Relaxed structures from a DFT study of Si on Al's site at the I1 stacking fault on (0001) in AlN (P63mc)

They can include metastable forms and reference structures, such as a clean host or a free molecule. Learned potentials proposed many of the starting structures, and made any amorphous part.

A guest at one site (Al131N132Si, charge +1), relaxed in r2SCAN:
264
Lattice="9.3213 -5.3817 0 0 10.7633 0 -1.5536 0.8969 27.4203" pbc="T T T"
N 4.661 -2.691 1.886
N 7.768 -2.691 1.885
N 0 0 1.886
N 3.107 0 1.887
N 6.215 0 1.886
N 1.554 2.691 1.886
N 4.661 2.691 1.886
N 7.768 2.691 1.885
N 0 5.381 1.885
N 3.107 5.381 1.885
N 6.214 5.381 1.885
N 1.554 8.072 1.886
Al 7.768 -4.485 2.48
Al 3.107 -1.794 2.481
Al 6.215 -1.794 2.48
Al 1.554 0.897 2.481
Al 4.661 0.897 2.481
Al 7.768 0.897 2.48
Al 0 3.588 2.48
Al 3.107 3.588 2.481
Al 6.215 3.588 2.48
Al 1.554 6.278 2.48
Al 4.661 6.278 2.48
Al 0 8.969 2.481
N 7.768 -4.485 4.379
N 3.107 -1.794 4.379
N 6.214 -1.794 4.379
N 1.554 0.897 4.379
N 4.661 0.897 4.379
N 7.768 0.897 4.378
N 0 3.588 4.379
N 3.107 3.588 4.379
N 6.215 3.588 4.378
N 1.554 6.278 4.378
N 4.661 6.278 4.378
N 0 8.969 4.379
Al 4.661 -2.691 4.969
Al 7.768 -2.691 4.969
Al 0 0 4.969
Al 3.107 0 4.969
Al 6.215 0 4.969
Al 1.554 2.691 4.969
Al 4.661 2.691 4.969
Al 7.768 2.691 4.969
Al 0 5.382 4.969
Al 3.107 5.382 4.969
Al 6.214 5.381 4.969
Al 1.554 8.072 4.969
N 4.661 -2.691 6.87
N 7.768 -2.691 6.87
N 0 0 6.87
N 3.107 0 6.87
N 6.215 0 6.87
N 1.554 2.691 6.87
N 4.661 2.691 6.87
N 7.768 2.69 6.87
N 0 5.382 6.87
N 3.107 5.382 6.87
N 6.214 5.381 6.87
N 1.554 8.072 6.87
Al 7.767 -4.485 7.456
Al 3.107 -1.795 7.456
Al 6.214 -1.794 7.457
Al 1.554 0.897 7.456
Al 4.661 0.897 7.456
Al 7.768 0.897 7.457
Al 0 3.588 7.456
Al 3.108 3.588 7.456
Al 6.215 3.588 7.457
Al 1.554 6.278 7.457
Al 4.661 6.278 7.457
Al 0 8.969 7.456
N 7.767 -4.484 9.359
N 3.107 -1.795 9.359
N 6.214 -1.794 9.361
N 1.554 0.897 9.361
N 4.662 0.897 9.359
N 7.768 0.897 9.361
N 0 3.588 9.359
N 3.108 3.588 9.359
N 6.215 3.588 9.361
N 1.554 6.278 9.361
N 4.661 6.278 9.361
N 0 8.968 9.359
Al 4.66 -2.691 9.943
Al 7.768 -2.691 9.942
Al 3.109 -0.001 9.939
Al 6.214 0 9.943
Al 1.554 2.692 9.939
Al 4.661 2.691 9.942
Al 7.769 2.69 9.943
Al 0 5.381 9.943
Al 3.108 5.381 9.943
Al 6.215 5.382 9.943
Al 1.554 8.072 9.942
Al -0.001 10.762 9.939
N 7.768 -2.691 11.849
N 3.109 -0.001 11.845
N 1.554 2.693 11.845
N 4.661 2.69 11.849
N 1.554 8.073 11.849
N -0.001 10.762 11.845
N 4.659 -2.691 11.85
N 6.213 0.001 11.85
N 7.77 2.691 11.85
N 0 5.38 11.85
N 3.108 5.38 11.85
N 6.216 5.383 11.85
Al 7.769 -4.484 12.428
Al 3.106 -1.794 12.428
Al 6.214 -1.794 12.428
Al 1.554 0.897 12.408
Al 4.66 0.897 12.428
Al 7.768 0.897 12.43
Al 0 3.587 12.428
Al 3.108 3.587 12.428
Al 6.215 3.588 12.428
Al 1.554 6.278 12.428
Al 4.661 6.278 12.43
Al 0.001 8.97 12.428
N 6.215 -1.794 14.347
N 1.554 0.897 14.328
N 6.215 3.588 14.347
N 1.554 6.278 14.347
N 7.776 -4.483 14.357
N 3.102 -1.788 14.357
N 4.653 0.899 14.357
N 7.768 0.897 14.353
N 0.003 3.579 14.357
N 3.106 3.579 14.357
N 4.661 6.278 14.353
N 0.007 8.975 14.357
Al 6.217 -3.587 14.942
Al 1.554 -0.882 14.924
Al 4.664 -0.899 14.942
Al 7.769 -0.899 14.942
Al 0.014 1.786 14.924
Al 3.094 1.786 14.924
Al 6.213 1.794 14.942
Al 1.554 4.488 14.942
Al 4.661 4.482 14.942
Al 7.765 4.483 14.942
Al 0.002 7.177 14.942
Al 3.106 7.177 14.942
N 6.233 -3.592 16.844
N 4.665 -0.899 16.843
N 7.781 -0.911 16.844
N 6.197 1.789 16.844
N 1.554 4.489 16.843
N 4.648 4.471 16.844
N 7.765 4.482 16.843
N 0.006 7.193 16.844
N 3.102 7.193 16.844
N 1.554 -0.786 16.875
N 0.097 1.738 16.875
N 3.012 1.738 16.875
Al 3.124 -1.786 17.443
Al 6.222 -1.798 17.438
Si 1.554 0.897 17.445
Al 4.662 0.878 17.443
Al 7.769 0.897 17.432
Al 0.016 3.598 17.443
Al 3.092 3.598 17.443
Al 6.208 3.584 17.438
Al 1.554 6.286 17.438
Al 4.661 6.278 17.432
Al 7.768 6.26 17.443
Al -0.016 8.978 17.443
N 1.554 0.897 19.223
N 7.772 -4.486 19.328
N 3.107 -1.79 19.328
N 6.216 -1.795 19.331
N 4.657 0.895 19.328
N 7.768 0.897 19.326
N 0.004 3.585 19.328
N 3.105 3.585 19.328
N 6.214 3.587 19.331
N 1.554 6.279 19.331
N 4.661 6.278 19.326
N 0.001 8.973 19.328
Al 6.213 -3.588 19.931
Al 4.666 -0.9 19.936
Al 7.767 -0.895 19.931
Al -0.013 1.802 19.924
Al 3.122 1.802 19.924
Al 6.217 1.794 19.931
Al 1.554 4.489 19.936
Al 4.663 4.486 19.931
Al 7.764 4.482 19.935
Al 0 7.173 19.931
Al 3.109 7.173 19.931
Al 1.554 9.85 19.924
N 6.217 -3.589 21.821
N 1.554 -0.886 21.806
N 4.662 -0.898 21.822
N 7.771 -0.899 21.821
N 0.011 1.788 21.806
N 3.098 1.788 21.806
N 6.212 1.792 21.821
N 1.554 4.485 21.822
N 4.659 4.483 21.821
N 7.768 4.484 21.822
N 0.001 7.178 21.821
N 3.108 7.178 21.821
Al 7.77 -4.486 22.423
Al 3.108 -1.792 22.423
Al 6.216 -1.795 22.426
Al 1.554 0.897 22.436
Al 4.66 0.895 22.423
Al 7.768 0.897 22.425
Al 0.002 3.587 22.423
Al 3.106 3.587 22.423
Al 6.213 3.587 22.426
Al 1.554 6.28 22.426
Al 4.661 6.278 22.425
Al 0 8.971 22.423
N 7.771 -4.484 24.314
N 3.105 -1.793 24.314
N 6.214 -1.794 24.316
N 1.554 0.897 24.319
N 4.658 0.898 24.314
N 7.768 0.897 24.316
N 0.001 3.585 24.314
N 3.107 3.585 24.314
N 6.215 3.588 24.316
N 1.554 6.278 24.316
N 4.661 6.278 24.316
N 0.003 8.971 24.314
Al 6.215 -3.588 24.917
Al 1.554 -0.898 24.922
Al 4.66 -0.897 24.917
Al 7.768 -0.898 24.918
Al 0 1.794 24.922
Al 3.108 1.794 24.922
Al 6.214 1.794 24.918
Al 1.554 4.484 24.917
Al 4.661 4.484 24.917
Al 7.769 4.485 24.917
Al 0.001 7.176 24.917
Al 3.107 7.176 24.917
N 6.215 -3.588 26.811
N 1.554 -0.897 26.813
N 4.661 -0.897 26.81
N 7.769 -0.897 26.811
N 0 1.794 26.813
N 3.107 1.794 26.813
N 6.214 1.793 26.811
N 1.554 4.484 26.81
N 4.66 4.484 26.811
N 7.768 4.485 26.81
N 0 7.176 26.811
N 3.108 7.176 26.811
Al 3.108 -1.794 27.411
Al 6.215 -1.794 27.409
Al -1.554 0.896 27.411
Al 1.554 0.897 27.413
Al 4.661 0.896 27.411
Al 0 3.588 27.411
Al 3.107 3.588 27.411
Al 6.214 3.587 27.409
Al -1.553 6.278 27.409
Al 1.554 6.278 27.409
Al 4.661 6.278 27.409
Al 0 8.969 27.411

A guest at one site (Al131N132Si, charge +1), relaxed in r2SCAN:
264
Lattice="9.3213 -5.3817 0 0 10.7633 0 -1.5536 0.8969 27.4203" pbc="T T T"
N 4.659 -2.689 1.871
N 7.767 -2.69 1.873
N 0.01 0.006 1.856
N 3.097 0.006 1.856
N 6.212 0.001 1.871
N 1.554 2.679 1.856
N 4.661 2.691 1.873
N 7.77 2.692 1.871
N 0 5.379 1.871
N 3.107 5.379 1.871
N 6.217 5.383 1.871
N 1.554 8.072 1.873
Al 7.769 -4.483 2.474
Al 3.105 -1.793 2.474
Al 6.213 -1.793 2.476
Al 1.554 0.897 2.486
Al 4.659 0.898 2.474
Al 7.768 0.897 2.476
Al 0 3.586 2.474
Al 3.108 3.586 2.474
Al 6.216 3.589 2.476
Al 1.554 6.277 2.476
Al 4.661 6.279 2.476
Al 0.002 8.97 2.474
N 7.77 -4.486 4.364
N 3.107 -1.791 4.364
N 6.215 -1.794 4.367
N 1.554 0.897 4.37
N 4.658 0.896 4.364
N 7.768 0.897 4.367
N 0.003 3.586 4.364
N 3.105 3.586 4.364
N 6.214 3.588 4.367
N 1.554 6.279 4.367
N 4.661 6.279 4.367
N 0 8.973 4.364
Al 4.661 -2.69 4.968
Al 7.769 -2.691 4.968
Al -0.001 0 4.973
Al 3.108 0 4.973
Al 6.214 0 4.968
Al 1.554 2.692 4.973
Al 4.66 2.691 4.968
Al 7.768 2.691 4.968
Al 0 5.381 4.968
Al 3.107 5.381 4.968
Al 6.215 5.382 4.968
Al 1.554 8.074 4.968
N 4.66 -2.69 6.862
N 7.768 -2.691 6.861
N 0 0 6.864
N 3.107 0 6.864
N 6.214 0.001 6.862
N 1.554 2.691 6.864
N 4.66 2.691 6.861
N 7.768 2.691 6.862
N 0 5.381 6.862
N 3.107 5.381 6.862
N 6.215 5.382 6.862
N 1.554 8.073 6.861
Al 7.768 -4.484 7.462
Al 3.107 -1.794 7.462
Al 6.214 -1.794 7.46
Al 1.554 0.897 7.464
Al 4.661 0.897 7.462
Al 7.768 0.897 7.46
Al 0 3.588 7.462
Al 3.108 3.588 7.462
Al 6.214 3.588 7.46
Al 1.554 6.279 7.46
Al 4.661 6.279 7.46
Al 0 8.969 7.462
N 7.768 -4.484 9.358
N 3.107 -1.794 9.358
N 6.214 -1.794 9.357
N 1.554 0.897 9.359
N 4.661 0.897 9.358
N 7.768 0.897 9.357
N 0 3.588 9.358
N 3.107 3.588 9.358
N 6.214 3.588 9.356
N 1.554 6.279 9.356
N 4.661 6.279 9.357
N 0 8.97 9.358
Al 4.661 -2.691 9.952
Al 7.768 -2.69 9.952
Al 0 0 9.953
Al 3.107 0 9.953
Al 6.214 0 9.952
Al 1.554 2.691 9.953
Al 4.661 2.691 9.952
Al 7.768 2.691 9.952
Al 0 5.382 9.952
Al 3.107 5.382 9.952
Al 6.214 5.382 9.952
Al 1.554 8.073 9.952
N 4.661 -2.691 11.851
N 7.768 -2.691 11.851
N 0 0 11.851
N 3.107 0 11.851
N 6.214 0 11.851
N 1.554 2.691 11.851
N 4.661 2.691 11.851
N 7.768 2.691 11.851
N 0 5.382 11.851
N 3.107 5.382 11.851
N 6.214 5.382 11.851
N 1.554 8.073 11.851
Al 7.768 -4.484 12.442
Al 3.107 -1.794 12.442
Al 6.214 -1.794 12.442
Al 1.554 0.897 12.442
Al 4.661 0.897 12.442
Al 7.768 0.897 12.442
Al 0 3.588 12.442
Al 3.107 3.588 12.442
Al 6.214 3.588 12.442
Al 1.554 6.279 12.442
Al 4.661 6.279 12.442
Al 0 8.969 12.442
N 7.768 -4.485 14.357
N 3.107 -1.794 14.356
N 6.214 -1.793 14.356
N 1.554 0.897 14.357
N 4.661 0.897 14.356
N 7.768 0.897 14.356
N 0 3.588 14.357
N 3.107 3.588 14.356
N 6.214 3.588 14.356
N 1.554 6.279 14.356
N 4.661 6.279 14.356
N 0 8.969 14.356
Al 6.214 -3.587 14.954
Al 1.554 -0.897 14.954
Al 4.661 -0.897 14.955
Al 7.767 -0.896 14.954
Al 0 1.794 14.955
Al 3.108 1.794 14.954
Al 6.214 1.794 14.955
Al 1.554 4.485 14.954
Al 4.661 4.485 14.955
Al 7.768 4.484 14.954
Al 0 7.176 14.955
Al 3.107 7.176 14.955
N 6.214 -3.587 16.858
N 1.553 -0.898 16.858
N 4.661 -0.897 16.86
N 7.767 -0.896 16.858
N 0 1.794 16.859
N 3.108 1.795 16.858
N 6.214 1.794 16.859
N 1.554 4.485 16.858
N 4.661 4.485 16.86
N 7.768 4.484 16.858
N 0 7.176 16.86
N 3.107 7.176 16.859
Al 3.107 -1.794 17.441
Al 6.214 -1.794 17.441
Al 1.555 0.896 17.437
Al 4.661 0.898 17.441
Al 7.767 0.897 17.441
Al 0 3.59 17.437
Al 3.107 3.588 17.441
Al 6.215 3.588 17.441
Al 1.554 6.279 17.441
Al 4.661 6.279 17.441
Al 7.766 6.278 17.437
Al 0 8.97 17.441
N 3.106 -1.794 19.348
N 6.215 -1.794 19.349
N 1.555 0.896 19.343
N 4.66 0.898 19.348
N 7.767 0.896 19.348
N 0 3.59 19.343
N 3.106 3.588 19.349
N 6.215 3.588 19.348
N 1.554 6.278 19.348
N 4.661 6.28 19.348
N 7.766 6.278 19.343
N 0 8.971 19.349
Al 6.215 -3.588 19.926
Al 1.554 -0.896 19.926
Al 4.66 -0.896 19.925
Al 7.768 -0.897 19.926
Al 0 1.794 19.905
Al 3.107 1.794 19.926
Al 6.214 1.794 19.927
Al 1.553 4.485 19.926
Al 4.661 4.485 19.925
Al 7.768 4.486 19.926
Al 0 7.175 19.925
Al 3.107 7.176 19.927
N 6.222 -3.59 21.84
N 1.552 -0.889 21.84
N 4.661 -0.897 21.83
N 7.774 -0.902 21.84
N 0 1.794 21.81
N 3.099 1.792 21.84
N 6.214 1.794 21.835
N 1.547 4.479 21.84
N 4.661 4.485 21.83
N 7.77 4.493 21.84
N 0 7.176 21.83
N 3.107 7.176 21.835
Al 7.781 -4.477 22.392
Al 3.107 -1.792 22.411
Al 6.211 -1.792 22.411
Al 1.54 0.905 22.392
Al 4.659 0.896 22.411
Al 7.769 0.896 22.411
Al 0 3.573 22.392
Al 3.11 3.59 22.411
Al 6.214 3.59 22.411
Al 1.552 6.278 22.411
Al 4.662 6.278 22.411
Al 0 8.966 22.411
N 7.864 -4.429 24.344
N 3.094 -1.78 24.314
N 6.21 -1.791 24.313
N 4.642 0.901 24.314
N 7.773 0.879 24.314
N 1.458 0.953 24.344
N 0 3.477 24.344
N 3.111 3.59 24.313
N 6.227 3.602 24.314
N 1.548 6.261 24.314
N 4.679 6.283 24.314
N 0 8.965 24.313
Al 6.213 -3.569 24.914
Al 4.654 -0.893 24.909
Al 7.751 -0.905 24.913
Si 0 1.794 24.915
Al 3.108 1.813 24.914
Al 6.214 1.794 24.903
Al 1.57 4.476 24.914
Al 4.667 4.489 24.909
Al 7.784 4.475 24.914
Al 0 7.168 24.909
Al 3.107 7.176 24.903
Al 1.538 9.857 24.914
N 0 1.794 26.693
N 6.218 -3.586 26.798
N 1.55 -0.894 26.798
N 4.66 -0.896 26.801
N 7.769 -0.901 26.798
N 3.103 1.796 26.798
N 6.214 1.794 26.797
N 1.553 4.481 26.798
N 4.662 4.485 26.801
N 7.771 4.488 26.798
N 0 7.175 26.801
N 3.107 7.176 26.797
Al 3.108 -1.796 27.402
Al 6.21 -1.791 27.406
Al 1.567 0.889 27.394
Al 4.663 0.897 27.402
Al 7.767 0.899 27.401
Al 0 3.604 27.394
Al 3.111 3.59 27.406
Al 6.213 3.586 27.402
Al 1.555 6.281 27.402
Al 4.659 6.279 27.402
Al 7.754 6.271 27.394
Al 0 8.965 27.406

A guest at one site (Al131N132Si, charge +1), relaxed in r2SCAN:
264
Lattice="9.3213 -5.3817 0 0 10.7633 0 -1.5536 0.8969 27.4203" pbc="T T T"
N 0.001 0 1.763
N 4.662 -2.691 1.872
N 7.772 -2.693 1.869
N 3.104 -0.001 1.869
N 6.215 0 1.867
N 1.551 2.688 1.869
N 4.661 2.691 1.872
N 7.769 2.695 1.869
N 0.001 5.383 1.872
N 3.108 5.382 1.867
N 6.219 5.38 1.869
N 1.553 8.077 1.869
Al 7.755 -4.477 2.464
Al 3.112 -1.796 2.477
Al 6.214 -1.792 2.472
Al 1.568 0.905 2.464
Al 4.663 0.897 2.472
Al 7.767 0.895 2.472
Al 0.001 3.593 2.476
Al 3.109 3.59 2.472
Al 6.211 3.586 2.476
Al 1.555 6.277 2.472
Al 4.659 6.279 2.472
Al 0.001 8.954 2.464
N 7.778 -4.49 4.347
N 1.544 0.891 4.347
N 0.001 8.981 4.347
N 3.108 -1.794 4.363
N 6.217 -1.795 4.362
N 4.659 0.896 4.362
N 7.768 0.9 4.362
N 0.001 3.589 4.363
N 3.105 3.587 4.362
N 6.214 3.588 4.363
N 1.554 6.281 4.362
N 4.664 6.278 4.362
Al 4.663 -2.692 4.967
Al 7.77 -2.691 4.964
Al 0.001 0 4.977
Al 3.106 -0.001 4.964
Al 6.215 0 4.967
Al 1.552 2.691 4.964
Al 4.66 2.69 4.967
Al 7.768 2.693 4.964
Al 0.001 5.384 4.967
Al 3.108 5.382 4.967
Al 6.216 5.381 4.964
Al 1.555 8.074 4.964
N 4.661 -2.69 6.858
N 7.768 -2.694 6.855
N 0 0 6.861
N 3.105 0.001 6.855
N 6.215 0 6.858
N 1.554 2.688 6.855
N 4.662 2.691 6.858
N 7.771 2.693 6.855
N 0 5.381 6.858
N 3.108 5.382 6.858
N 6.217 5.383 6.855
N 1.552 8.074 6.855
Al 7.768 -4.484 7.464
Al 3.107 -1.793 7.459
Al 6.215 -1.794 7.459
Al 1.555 0.897 7.464
Al 4.661 0.897 7.459
Al 7.768 0.897 7.459
Al 0 3.587 7.459
Al 3.107 3.588 7.459
Al 6.215 3.588 7.459
Al 1.554 6.279 7.459
Al 4.662 6.279 7.459
Al 0 8.969 7.464
N 7.768 -4.485 9.355
N 3.107 -1.794 9.352
N 6.215 -1.794 9.353
N 1.554 0.897 9.355
N 4.661 0.897 9.353
N 7.768 0.898 9.353
N 0 3.587 9.352
N 3.107 3.588 9.353
N 6.215 3.588 9.352
N 1.554 6.279 9.353
N 4.662 6.278 9.353
N 0 8.97 9.355
Al 4.661 -2.691 9.951
Al 7.768 -2.69 9.953
Al 0 0 9.955
Al 3.108 0 9.953
Al 6.215 0 9.951
Al 1.554 2.691 9.953
Al 4.661 2.691 9.951
Al 7.768 2.691 9.953
Al 0 5.382 9.951
Al 3.108 5.382 9.951
Al 6.214 5.381 9.953
Al 1.554 8.072 9.953
N 4.661 -2.691 11.848
N 7.768 -2.691 11.849
N 0 0 11.85
N 3.108 0 11.849
N 6.215 0 11.848
N 1.554 2.691 11.849
N 4.661 2.691 11.848
N 7.768 2.691 11.849
N 0 5.382 11.848
N 3.108 5.382 11.848
N 6.215 5.382 11.849
N 1.554 8.073 11.849
Al 7.768 -4.485 12.444
Al 3.108 -1.794 12.444
Al 6.214 -1.794 12.443
Al 1.554 0.897 12.444
Al 4.661 0.897 12.443
Al 7.768 0.897 12.443
Al 0 3.588 12.444
Al 3.108 3.588 12.443
Al 6.214 3.588 12.444
Al 1.554 6.278 12.443
Al 4.661 6.279 12.443
Al 0 8.969 12.444
N 7.768 -4.485 14.356
N 3.108 -1.794 14.355
N 6.215 -1.794 14.355
N 1.554 0.897 14.355
N 4.661 0.897 14.355
N 7.768 0.897 14.355
N 0 3.588 14.355
N 3.108 3.588 14.355
N 6.215 3.588 14.355
N 1.554 6.279 14.355
N 4.661 6.279 14.355
N 0 8.969 14.355
Al 6.214 -3.588 14.958
Al 1.554 -0.897 14.957
Al 4.661 -0.897 14.957
Al 7.768 -0.897 14.957
Al 0.001 1.794 14.958
Al 3.108 1.794 14.958
Al 6.215 1.794 14.957
Al 1.554 4.485 14.957
Al 4.661 4.485 14.957
Al 7.768 4.485 14.958
Al 0 7.175 14.957
Al 3.107 7.176 14.957
N 6.215 -3.588 16.859
N 1.554 -0.897 16.858
N 4.661 -0.897 16.858
N 7.768 -0.897 16.858
N 0.001 1.794 16.859
N 3.108 1.794 16.858
N 6.215 1.794 16.858
N 1.554 4.485 16.858
N 4.661 4.485 16.858
N 7.768 4.485 16.859
N 0 7.175 16.858
N 3.107 7.176 16.858
Al 7.768 -4.485 17.444
Al 3.108 -1.794 17.445
Al 6.215 -1.793 17.444
Al 1.555 0.897 17.444
Al 4.661 0.897 17.444
Al 7.768 0.897 17.445
Al 0.001 3.588 17.444
Al 3.108 3.588 17.445
Al 6.214 3.588 17.444
Al 1.554 6.279 17.445
Al 4.661 6.278 17.444
Al 0.001 8.969 17.444
N 7.768 -4.485 19.349
N 3.108 -1.794 19.35
N 6.215 -1.793 19.348
N 1.555 0.896 19.348
N 4.661 0.897 19.349
N 7.768 0.897 19.35
N 0 3.589 19.348
N 3.108 3.588 19.35
N 6.214 3.587 19.348
N 1.554 6.279 19.349
N 4.661 6.278 19.348
N 0.001 8.969 19.348
Al 6.213 -3.587 19.927
Al 1.554 -0.897 19.931
Al 4.662 -0.897 19.931
Al 7.768 -0.897 19.931
Al 0.002 1.795 19.927
Al 3.108 1.793 19.931
Al 6.214 1.794 19.931
Al 1.554 4.485 19.931
Al 4.661 4.485 19.931
Al 7.768 4.483 19.927
Al 0.001 7.176 19.931
Al 3.108 7.175 19.931
N 6.213 -3.587 21.834
N 1.553 -0.896 21.839
N 4.662 -0.897 21.838
N 7.768 -0.898 21.839
N 0.002 1.795 21.833
N 3.107 1.793 21.838
N 6.214 1.795 21.838
N 1.553 4.485 21.838
N 4.662 4.485 21.839
N 7.768 4.483 21.834
N 0.001 7.177 21.838
N 3.108 7.175 21.838
Al 7.768 -4.485 22.396
Al 3.108 -1.794 22.415
Al 6.215 -1.795 22.416
Al 1.554 0.898 22.416
Al 4.661 0.897 22.418
Al 7.768 0.897 22.415
Al 0.001 3.587 22.416
Al 3.107 3.588 22.415
Al 6.216 3.588 22.416
Al 1.554 6.279 22.418
Al 4.662 6.279 22.416
Al 0 8.97 22.416
N 7.768 -4.485 24.3
N 3.108 -1.794 24.321
N 6.217 -1.802 24.33
N 1.546 0.9 24.33
N 4.661 0.897 24.326
N 7.768 0.897 24.321
N -0.001 3.58 24.33
N 3.108 3.588 24.321
N 6.221 3.593 24.33
N 1.554 6.279 24.326
N 4.669 6.281 24.33
N -0.005 8.975 24.33
Al 6.228 -3.595 24.882
Al 1.557 -0.898 24.902
Al 4.661 -0.899 24.902
Al 7.768 -0.894 24.902
Al -0.013 1.786 24.882
Al 3.106 1.795 24.902
Al 6.216 1.795 24.902
Al 1.554 4.483 24.902
Al 4.658 4.483 24.902
Al 7.768 4.5 24.882
Al -0.001 7.177 24.902
Al 3.109 7.176 24.902
N 6.311 -3.643 26.835
N 1.558 -0.899 26.804
N 4.674 -0.911 26.805
N 7.768 -0.892 26.804
N -0.095 1.739 26.835
N 3.089 1.79 26.805
N 6.22 1.812 26.805
N 1.541 4.471 26.805
N 4.658 4.483 26.803
N 7.768 4.595 26.835
N -0.005 7.194 26.805
N 3.126 7.171 26.805
Al 3.114 -1.798 27.4
Al 6.231 -1.784 27.404
Si -1.553 0.897 27.405
Al 1.555 0.879 27.404
Al 4.661 0.897 27.394
Al -0.015 3.598 27.404
Al 3.101 3.584 27.4
Al 6.198 3.596 27.404
Al -1.553 6.286 27.4
Al 1.554 6.279 27.394
Al 4.66 6.26 27.404
Al 0.017 8.978 27.404
